Relaxed crystal structures

HgS (I4132), relaxed in r2SCAN+rVV10:
{"group": "I4_132", "cell": {"a": 10.973}, "sites": [["Hg", "24h", 0.125, 0.3767, 0.8733], ["S", "24g", 0.125, 0.1541, 0.4041]]}

HgSe6S2 (C2), relaxed in r2SCAN+rVV10:
{"group": "C2", "cell": {"a": 7.345, "b": 12.142, "c": 5.11, "beta": 87.05}, "sites": [["Hg", "2a", 0, 0.054, 0], ["S", "4c", 0.1142, 0.9499, 0.3777], ["Se", "2a", 0, 0.3901, 0], ["Se", "4c", 0.1123, 0.267, 0.321], ["Se", "2a", 0, 0.7369, 0], ["Se", "4c", 0.1133, 0.6133, 0.3224]]}

HgS8 (C2), relaxed in r2SCAN+rVV10:
{"group": "C2", "cell": {"a": 7.899, "b": 11.976, "c": 4.501, "beta": 82.71}, "sites": [["Hg", "2a", 0, 0.06, 0], ["S", "4c", 0.1233, 0.9553, 0.3804], ["S", "2a", 0, 0.3825, 0], ["S", "4c", 0.0917, 0.2766, 0.3117], ["S", "2a", 0, 0.7421, 0], ["S", "4c", 0.0912, 0.6345, 0.3111]]}

HgS8 (P1), no spin, relaxed in r2SCAN+rVV10:
{"group": "P1", "cell": {"a": 7.985, "b": 7.862, "c": 8.83, "alpha": 91.53, "beta": 84.77, "gamma": 56.21}, "sites": [["Hg", "1a", 0.085, 0.055, 0.012], ["Hg", "1a", -0.1286, -0.0824, 0.5379], ["S", "1a", 0.1397, 0.7825, 0.182], ["S", "1a", -0.1241, 0.87, 0.8], ["S", "1a", 0.8386, -0.0544, 0.2762], ["S", "1a", 0.7758, 0.154, 0.9007], ["S", "1a", 0.2331, 0.4222, -0.0903], ["S", "1a", 0.2832, 0.3993, 0.4044], ["S", "1a", 0.3305, 0.1888, 0.0629], ["S", "1a", 0.3638, 0.1811, 0.5595], ["S", "1a", 0.1251, 0.3452, 0.2594], ["S", "1a", 0.1332, 0.3272, 0.7433], ["S", "1a", 0.6921, 0.6379, -0.0017], ["S", "1a", 0.7084, 0.6282, 0.4939], ["S", "1a", 0.6253, 0.5016, 0.1716], ["S", "1a", 0.6506, 0.4768, 0.6557], ["S", "1a", 0.4801, 0.7277, 0.353], ["S", "1a", 0.4914, 0.6949, 0.8422]]}

HgSe6S2 (P1), no spin, relaxed in r2SCAN+rVV10:
{"group": "P1", "cell": {"a": 7.361, "b": 7.195, "c": 10.113, "alpha": 94.6, "beta": 90.18, "gamma": 62.21}, "sites": [["Hg", "1a", 0.079, 0.049, 0.011], ["Hg", "1a", -0.0564, -0.0024, 0.4991], ["S", "1a", 0.0503, 0.8192, 0.1798], ["S", "1a", 0.069, 0.8404, 0.6981], ["S", "1a", 0.8005, 0.0555, 0.2882], ["S", "1a", 0.8448, 0.0439, 0.8351], ["Se", "1a", 0.3515, 0.3993, -0.0341], ["Se", "1a", 0.3496, 0.3863, 0.4671], ["Se", "1a", 0.3555, 0.1569, 0.1221], ["Se", "1a", 0.3874, 0.1397, 0.6225], ["Se", "1a", 0.1235, 0.3581, 0.3083], ["Se", "1a", 0.15, 0.35, 0.7983], ["Se", "1a", 0.756, 0.7051, -0.0119], ["Se", "1a", 0.744, 0.6618, 0.4886], ["Se", "1a", 0.7025, 0.4823, 0.1346], ["Se", "1a", 0.691, 0.4662, 0.6506], ["Se", "1a", 0.5014, 0.7097, 0.3201], ["Se", "1a", 0.5102, 0.7351, 0.8252]]}

Hg4Se3S (I-42m), relaxed in r2SCAN+rVV10:
{"group": "I-42m", "cell": {"a": 6.083, "c": 12.157}, "sites": [["S", "2a", 0, 0, 0], ["Se", "2b", 0, 0, 0.5], ["Se", "4d", 0, 0.5, 0.25], ["Hg", "8i", 0.2426, 0.2426, 0.1219]]}
